Relaxed structures: amorphous C70Si30 at 2.266 g/cm³

A learned potential made each cell by melting and quenching, and DFT then relaxed it at 0 K.

A cell of the glass, at a fixed density (C70Si30), relaxed in r2SCAN+rVV10:
100
Lattice="10.7247 0 0 0 10.7247 0 0 0 10.7247" pbc="T T T"
C 3.623 1.269 0.009
C 3.934 2.685 0.103
C 8.291 0.625 0.171
C 1.091 9.506 0.186
C 10.41 9.03 0.341
C 0.004 3.463 0.656
C 9.995 2.257 0.937
C 3.304 3.63 0.914
Si 3.806 5.47 0.944
C 3.279 0.538 1.123
Si 1.606 6.154 1.066
C 2.016 9.11 1.144
C 3.399 9.779 1.313
C 8.218 10.696 1.414
C 7.113 9.766 1.541
C 0.866 4.297 1.623
C 2.076 3.345 1.716
Si 6.992 4.703 1.67
Si 8.563 6.581 1.868
C 10.172 1.381 2.043
C 1.614 7.969 2.028
C 9.274 0.285 2.285
Si 10.383 8.435 2.28
C 2.852 1.09 2.371
C 1.865 2.153 2.361
C 8.579 4.524 2.647
C 4.605 5.83 2.636
C 6.624 9.505 2.846
C 0.613 1.539 2.853
Si 10.354 4.669 2.982
C 5.762 5.102 2.984
C 3.878 9.764 2.955
C 9.563 9.998 3.322
C 3.172 0.316 3.448
Si 2.894 8.115 3.417
C 5.351 9.971 3.428
C 4.083 6.696 3.619
C 0.541 0.929 4.123
Si 8.012 9.097 4.063
C 6.226 5.028 4.318
C 10.082 0.196 4.383
Si 7.979 4.475 4.444
C 5.658 0.181 4.454
C 10.506 5.632 4.515
Si 0.259 7.415 4.503
C 3.385 1.026 4.724
C 4.562 6.638 4.96
C 1.862 8.167 4.953
C 9.1 0.914 5.098
C 4.72 1.075 5.137
C 1.063 1.712 5.22
Si 7.364 0.145 5.336
C 5.562 5.706 5.35
C 9.167 5.711 5.288
C 2.454 1.865 5.418
Si 9.004 7.593 5.54
C 9.412 2.162 5.671
C 8.279 3.142 5.887
C 0.082 2.411 5.973
C 5.151 2.049 6.125
Si 4.015 7.799 6.298
C 2.275 8.293 6.268
C 2.891 2.774 6.444
Si 6.933 1.961 6.607
C 4.27 2.915 6.791
C 0.531 3.332 6.948
Si 8.863 4.714 6.87
C 1.904 3.5 7.162
Si 5.824 5.442 7.224
C 9.084 8.006 7.348
C 10.304 4.127 7.814
C 4.716 3.957 7.859
C 7.565 5.533 7.916
Si 1.363 8.372 7.912
C 2.307 4.471 8.148
Si 5.255 7.658 8.11
C 10.205 7.981 8.141
Si 7.541 7.453 8.209
C 3.604 4.773 8.432
Si 7.21 1.64 8.84
Si 0.811 5.048 9.015
Si 3.708 0.344 9.053
C 9.847 3.349 9.065
Si 1.346 10.385 9.238
C 2.201 7.323 9.268
C 8.861 2.42 9.392
Si 3.818 6.415 9.467
Si 5.469 3.18 9.723
C 7.644 10.687 9.712
Si 7.475 5.559 9.8
Si 9.611 10.291 9.776
C 1.096 6.609 10.02
Si 10.19 7.49 9.999
C 10.714 3.831 10.072
C 7.499 7.51 10.06
Si 4.262 9.11 10.332
Si 6.659 9.176 10.536
C 9.074 1.817 10.673
C 6.438 4.423 10.705
C 8.722 6.624 10.664

A cell of the glass, at a fixed density (C70Si30), relaxed in r2SCAN+rVV10:
100
Lattice="10.7247 0 0 0 10.7247 0 0 0 10.7247" pbc="T T T"
C 1.881 9.649 0.059
C 3.753 5.787 0.224
C 2.558 8.418 0.199
Si 1.893 5.294 0.593
C 8.31 5.557 0.602
C 8.646 4.172 0.731
C 1.478 1.232 0.798
C 8.175 10.258 0.836
C 8.262 0.937 1.009
C 1.688 10.61 1.139
C 8.1 7.934 1.17
C 8.108 6.55 1.629
C 0.944 6.515 1.673
C 7.811 9.171 1.783
Si 4.269 5.055 1.877
Si 2.411 7.635 1.878
Si 1.256 2.622 2.033
C 2.473 4.093 2.014
Si 9.754 3.551 2.135
Si 8.645 1.579 2.743
Si 1.953 9.706 2.833
C 3.631 6.629 2.884
C 7.634 6.231 2.973
Si 0.298 6.271 3.39
Si 6.948 8.954 3.428
Si 2.439 5.252 3.549
C 6.789 7.138 3.604
C 9.986 4.618 3.689
C 0.817 1.902 3.893
C 5.18 9.368 3.948
C 0.494 9.368 3.999
Si 10.323 0.387 4.172
Si 5.415 4.895 4.19
C 10.495 8.083 4.163
C 4.504 10.526 4.227
Si 4.358 7.663 4.283
C 2.994 10.538 4.279
Si 2.492 1.567 4.427
Si 8.365 5.192 4.367
Si 5.238 1.506 4.563
C 3.858 2.688 4.645
Si 7.493 2.326 4.652
C 3.767 4.193 4.799
C 5.888 6.667 4.765
Si 10.696 3.303 4.884
C 6.886 4.06 5.011
Si 8.919 8.357 5.149
C 2.902 7.789 5.502
Si 1.919 9.407 5.508
C 9.149 2.564 5.71
C 8.719 6.435 5.735
C 1.067 3.957 6.244
C 2.39 6.699 6.165
Si 2.791 4.847 6.265
Si 6.973 6.821 6.361
Si 9.32 10.589 6.365
C 9.86 6.982 6.514
C 7.476 8.525 6.82
Si 6.363 3.982 6.918
C 7.603 0.294 6.957
C 9.059 2.824 7.063
C 6.856 9.794 7.082
Si 0.894 6.865 7.349
C 7.075 1.499 7.476
C 0.638 3.726 7.532
C 5.666 1.564 7.638
C 5.039 2.824 7.596
C 5.56 9.817 7.672
C 4.951 0.377 7.831
C 7.757 2.825 7.76
Si 9.032 8.122 7.751
C 10.28 2.828 7.895
C 6.613 5.593 7.855
Si 0.901 9.253 7.943
C 3.165 4.351 8.007
C 3.704 3.013 8.1
C 9.827 9.776 8.057
C 4.964 8.655 8.205
C 3.66 0.553 8.358
C 3.033 1.823 8.605
Si 1.553 4.884 8.798
C 3.72 8.858 8.835
C 3.062 10.086 8.783
C 10.445 1.888 8.877
C 7.551 5.028 8.929
Si 5.653 7.028 8.863
C 7.865 3.664 9.102
C 9.254 10.4 9.325
C 8.705 7.262 9.373
C 1.714 10.201 9.391
C 9.372 1.08 9.531
Si 1.434 1.369 9.586
C 7.242 7.34 9.752
C 3.311 7.894 9.842
C 7.991 6.024 9.948
C 4.149 6.732 10.019
C 8.525 9.676 10.303
C 8.432 3.226 10.402
C 8.304 8.222 10.448
C 8.681 1.743 10.592

A cell of the glass, at a fixed density (C70Si30), relaxed in r2SCAN+rVV10:
100
Lattice="10.7247 0 0 0 10.7247 0 0 0 10.7247" pbc="T T T"
Si 3.806 7.541 0.176
Si 6.701 6.623 0.336
C 1.07 2.914 0.438
Si 5.713 4.433 0.734
Si 0.841 4.737 0.67
Si 10.4 1.793 1.034
C 10.638 8.782 0.964
C 8.406 6.535 1.112
Si 2.768 10.446 1.093
Si 7.064 2.279 1.168
C 5.522 7.839 1.21
C 2.509 8.53 1.332
C 8.805 2.746 1.635
Si 8.907 8.322 1.638
Si 6.319 9.645 1.615
C 0.998 8.347 1.685
C 4.612 10.714 1.678
C 4.68 1.193 2.35
C 9.082 3.594 2.585
Si 1.251 0.645 2.733
C 5.133 7.69 2.68
C 6.013 1.772 2.804
Si 8.423 6.111 2.953
Si 3.509 8.54 2.991
Si 5.43 4.685 3.106
Si 1.18 5.388 3.069
Si 3.142 1.773 3.237
Si 0.383 7.563 3.325
C 9.445 4.594 3.392
C 9.223 7.787 3.478
C 6.977 10.173 3.482
C 5.924 3.005 3.636
C 6.737 5.916 3.731
C 6.55 0.753 3.779
C 5.704 7.034 3.763
C 3.812 4.939 4.05
C 2.799 5.903 4.002
C 0.001 4.463 4.132
C 2.855 7.33 4.415
Si 2.172 9.91 4.412
C 7.701 9.586 4.578
C 8.665 8.499 4.655
C 1.497 8.028 4.761
Si 3.195 3.33 4.895
C 6.267 2.751 4.966
C 6.582 1.347 5.054
C 5.202 7.298 5.143
C 0.209 3.713 5.291
C 3.931 7.757 5.376
Si 6.943 5.371 5.548
C 1.495 3.276 5.719
C 7.67 10.158 5.925
C 6.297 3.714 6.025
C 9.038 8.32 6.035
C 3.041 9.986 6.049
C 7.163 0.728 6.184
C 9.816 3.396 6.151
C 6.069 6.85 6.215
C 1.186 7.611 6.19
Si 8.996 5.008 6.578
C 3.419 8.566 6.585
Si 10.209 7.058 6.741
C 8.352 9.265 6.838
C 3.472 0.225 6.926
C 1.603 2.463 6.865
Si 3.397 2.099 6.951
C 9.911 2.333 7.051
C 2.201 7.819 7.085
C 7.509 1.576 7.29
C 6.272 7.417 7.424
C 0.482 1.893 7.516
C 8.891 1.526 7.716
Si 6.565 3.132 7.802
C 5.723 8.647 7.884
C 4.254 8.892 7.912
C 4.142 10.395 8.049
C 8.062 9.224 8.357
C 9.54 0.609 8.527
C 0.247 0.926 8.549
C 2.433 7.453 8.487
C 6.604 9.497 8.532
Si 8.153 4.759 8.728
Si 7.458 7.075 8.816
C 4.909 0.414 8.952
Si 4.598 2.274 8.956
C 3.557 8.036 9.025
Si 10.482 7.212 9.068
C 1.515 6.631 9.283
C 8.928 10.179 9.31
C 6.176 10.605 9.309
C 1.021 0.253 9.579
Si 10.591 9.444 9.961
C 1.943 5.751 10.243
C 2.068 0.778 10.342
C 3.466 3.03 10.271
Si 7.507 0.226 10.546
C 2.225 2.336 10.537
Si 9.468 5.621 10.559
C 3.956 4.38 10.701
C 3.34 5.636 10.667

A cell of the glass, at a fixed density (C70Si30), relaxed in r2SCAN+rVV10:
100
Lattice="10.7247 0 0 0 10.7247 0 0 0 10.7247" pbc="T T T"
C 10.669 8.616 0.034
C 5.139 2.529 0.061
C 1.31 2.892 0.438
C 9.729 6.361 0.619
C 9.558 7.816 0.716
Si 0.32 10.328 0.696
Si 7.003 2.156 0.837
Si 2.165 4.597 0.81
C 5.335 5.829 0.796
Si 4.661 9.764 0.92
Si 4.497 4.134 0.957
Si 4.461 1.262 1.18
C 9.291 3.569 1.165
Si 7.967 0.011 1.306
C 9.781 0.59 1.693
Si 10.674 2.335 1.66
C 8.034 3.258 1.964
Si 9.942 5.171 1.951
Si 8.68 8.55 2.234
Si 5.519 6.523 2.504
Si 1.699 10.236 2.598
C 4.557 3.508 2.651
C 4.227 2.087 2.772
Si 1.279 4.744 2.981
C 8.476 5.35 2.975
Si 3.633 9.02 2.984
C 7.843 4.087 3.076
C 1.015 2.827 3.21
Si 9.65 10.263 3.326
Si 2.475 1.63 3.368
Si 7.631 6.897 3.43
C 4.07 7.292 3.374
Si 5.314 4.621 3.82
Si 5.565 1.187 3.9
C 0.543 10.108 4.191
Si 7.407 10.383 4.164
C 7.021 3.884 4.293
C 3.637 6.622 4.507
C 6.343 2.618 4.705
Si 1.793 6.273 4.83
Si 4.059 10.401 4.841
Si 1.34 8.588 4.912
Si 0.491 2.912 5.054
C 2.778 1.025 5.171
C 4.484 5.62 5.16
C 7.932 6.907 5.263
C 7.71 4.391 5.527
C 7.065 9.269 5.536
Si 0.975 0.603 5.618
C 8.219 5.666 5.95
C 2.166 3.18 6.02
C 7.916 8.125 5.969
C 3.117 2.172 6.097
C 6.485 2.518 6.09
C 4.645 9.578 6.34
C 7.508 3.429 6.5
C 4.75 5.685 6.469
C 1.659 5.587 6.575
C 6.018 9.429 6.567
C 2.067 4.276 6.924
C 4.174 2.148 7.126
C 5.607 2.05 7.094
Si 1.86 9.085 7.118
C 8.776 5.706 7.272
C 8.386 8.133 7.293
C 3.706 9.408 7.385
C 5.036 5.864 7.684
Si 0.116 10.607 7.659
C 8.01 3.47 7.797
C 1.542 6.305 7.811
C 8.969 6.981 7.867
C 6.457 9.373 7.916
C 8.807 4.567 8.165
C 1.481 7.625 8.161
C 7.793 9.038 8.249
C 6.102 2.135 8.447
C 2.141 4.104 8.36
C 3.83 2.32 8.503
C 4.158 9.389 8.694
C 7.415 2.63 8.769
C 1.727 5.353 8.946
C 2.633 2.941 9.003
C 5.294 5.994 8.952
C 5.534 9.486 8.982
C 9.365 7.067 9.197
C 5.024 2.218 9.334
C 9.254 4.639 9.521
Si 1.39 0.517 9.582
C 8.245 9.193 9.552
C 9.541 5.946 10.023
Si 1.472 7.72 10.03
C 9.344 8.306 9.995
C 1.856 2.306 10.063
C 7.949 2.655 10.059
Si 2.98 9.515 10.101
C 1.729 5.843 10.244
C 5.405 6.082 10.211
C 6.025 9.737 10.301
C 8.948 3.583 10.416
C 7.407 9.837 10.499

A cell of the glass, at a fixed density (C70Si30), relaxed in r2SCAN+rVV10:
100
Lattice="10.7247 0 0 0 10.7247 0 0 0 10.7247" pbc="T T T"
C 2.891 8.821 0.204
C 3.869 9.93 0.243
C 0.528 8.044 0.409
C 1.508 9.098 0.493
Si 7.605 7.809 0.631
C 9.235 10.422 0.604
Si 7.972 1.148 0.727
C 10.523 0.273 0.772
C 1.136 10.443 0.823
C 3.521 0.453 0.852
C 9.339 2.441 0.943
Si 4.057 3.498 0.944
C 8.977 9.068 0.88
C 10.503 1.717 0.95
C 2.227 3.929 0.951
C 2.169 0.678 1.093
C 4.529 1.586 1.193
C 9.973 8.088 1.163
Si 7.022 4.204 1.291
Si 1.428 2.317 1.447
Si 9.695 4.234 1.43
Si 5.164 6.401 1.738
C 5.297 4.455 2.004
C 6.825 7.274 2.243
Si 1.17 4.494 2.448
C 8.258 4.679 2.473
Si 6.831 0.504 2.747
C 5.184 1.504 2.666
C 3.973 7.324 2.784
Si 10.256 7.588 2.949
C 4.525 8.553 3.188
Si 6.349 8.782 3.205
C 0.797 6.165 3.26
Si 7.704 6.105 3.442
Si 5.33 3.222 3.536
Si 2.325 7.188 3.495
C 1.652 8.884 3.648
C 0.3 9.13 3.799
C 3.929 9.635 3.812
C 2.569 9.843 4.011
Si 3.147 4.274 4.101
Si 4.702 0.471 4.292
C 9.098 7.016 4.268
C 10.589 10.321 4.494
C 7.144 1.093 4.615
C 6.815 2.595 4.648
C 2.168 0.301 4.698
C 9.199 10.428 4.805
C 0.825 0.587 4.954
C 8.574 0.955 4.997
C 6.63 5.931 5.029
Si 10.56 5.897 4.952
C 6.717 8.492 5.132
Si 8.627 8.597 5.222
C 3.275 0.989 5.26
C 7.837 3.211 5.339
C 9.003 2.305 5.386
C 6.132 0.353 5.605
C 0.689 1.852 5.667
C 10.282 2.761 5.665
C 6.381 7.156 5.713
C 3.057 5.042 5.823
Si 2.648 6.951 5.899
C 6.375 9.636 5.986
C 10.586 4.22 6.061
C 0.775 6.971 6.218
C 3.127 1.845 6.32
C 1.815 2.361 6.348
Si 7.459 4.801 6.253
Si 4.798 4.621 6.398
Si 1.687 4.126 6.705
C 10.532 7.697 6.705
C 9.346 8.246 6.922
C 5.857 0.996 6.964
C 6.025 7.039 7.145
Si 4.704 2.417 7.322
C 6.254 9.466 7.343
C 9.96 4.639 7.396
C 8.716 5.198 7.569
C 5.534 5.793 7.613
C 5.961 0.01 7.965
C 6.372 8.157 8.038
Si 8.353 7.842 8.45
C 1.426 4.388 8.488
C 0.092 4.648 8.591
C 8.59 5.979 8.844
C 4.761 2.794 9.133
C 5.552 0.125 9.355
Si 5.243 5.52 9.471
C 4.242 4.009 9.834
Si 2.478 4.684 9.947
Si 5.79 8.181 9.881
Si 10.115 5.577 10.06
C 4.993 9.783 10.052
Si 7.405 5.648 10.218
C 2.19 6.54 10.25
Si 5.698 1.676 10.293
C 0.813 6.849 10.464
C 4.619 6.92 10.607
C 3.206 7.448 10.568

A cell of the glass, at a fixed density (C70Si30), relaxed in r2SCAN+rVV10:
100
Lattice="10.7247 0 0 0 10.7247 0 0 0 10.7247" pbc="T T T"
C 4.23 0.594 0.079
C 6.699 0.436 0.418
C 7.749 4.221 0.372
C 2.92 0.488 0.588
C 5.763 5.864 0.56
C 6.637 7.063 0.559
C 9.252 0.768 0.79
C 5.387 0.618 0.947
C 3.31 6.291 0.989
C 0.63 8.601 1.115
Si 0.32 10.544 1.146
Si 9.664 7.721 1.194
C 7.82 0.493 1.276
C 0.436 5.624 1.407
C 4.593 6.144 1.496
Si 1.71 7.041 1.807
C 7.014 7.73 1.89
C 2.752 0.62 2.001
C 8.201 8.447 2.065
Si 9.784 2.319 2.151
Si 8.012 3.908 2.193
Si 1.095 4.04 2.209
C 5.198 0.864 2.331
C 10.049 6.235 2.376
C 1.421 0.536 2.486
C 7.554 0.447 2.672
C 4.887 6.714 2.837
C 3.878 0.873 2.855
C 9.056 5.248 2.876
C 6.023 7.497 3.007
C 6.329 0.853 3.202
Si 8.417 9.722 3.509
C 1.182 0.756 3.838
Si 9.95 0.888 4.024
C 1.669 5.055 3.973
Si 3.521 6.02 4.201
Si 0.085 6.129 4.217
C 3.682 0.912 4.257
C 9.134 5.195 4.329
C 6.213 1.015 4.636
Si 6.811 8.265 4.586
C 2.31 0.863 4.676
C 4.888 0.94 5.155
Si 7.923 6.374 5.247
C 4.462 4.726 5.339
C 8.825 1.764 5.365
Si 8.392 3.726 5.374
C 7.385 1.121 5.552
C 2.657 6.967 5.744
C 0.225 7.298 5.731
C 1.506 7.949 5.845
Si 1.875 5.115 5.99
Si 6.224 4.718 6.092
Si 2.08 0.297 6.339
C 3.545 4.377 6.304
C 1.504 9.248 6.403
C 9.857 7.735 6.549
C 4.774 0.896 6.576
Si 6.026 7.434 6.72
C 7.188 0.76 6.884
C 8.739 6.814 6.908
C 0.312 9.803 6.961
Si 9.707 1.569 7.142
C 9.819 9.083 7.053
C 3.521 0.912 7.186
Si 3.794 7.115 7.269
C 0.55 0.545 7.362
C 5.895 0.743 7.429
Si 9.186 4.915 7.351
C 8.64 9.665 7.636
C 8.381 0.441 7.762
C 7.591 7.407 7.841
C 5.853 4.566 7.964
Si 4.062 4.851 8.03
Si 0.683 4.646 8.237
C 7.666 8.862 8.231
C 3.337 0.96 8.541
C 5.715 0.59 8.827
C 8.167 4.75 8.88
Si 1.521 1.138 8.965
C 6.719 4.619 9.024
C 8.187 0.604 9.233
Si 9.83 2.635 9.303
C 0.976 2.95 9.296
C 6.811 9.289 9.268
C 4.448 0.739 9.392
Si 3.414 7.727 9.464
Si 7.901 6.672 9.609
C 6.867 0.072 9.682
C 3.189 4.781 9.698
C 9.18 1.067 10.052
C 8.853 4.118 10.075
Si 5.62 8.238 10.201
Si 1.484 8.967 10.212
C 3.265 6.024 10.295
C 9.474 7.067 10.264
Si 10.347 5.52 10.362
C 1.638 0.146 10.536
C 6.556 4.747 10.543
Si 2.138 3.597 10.653
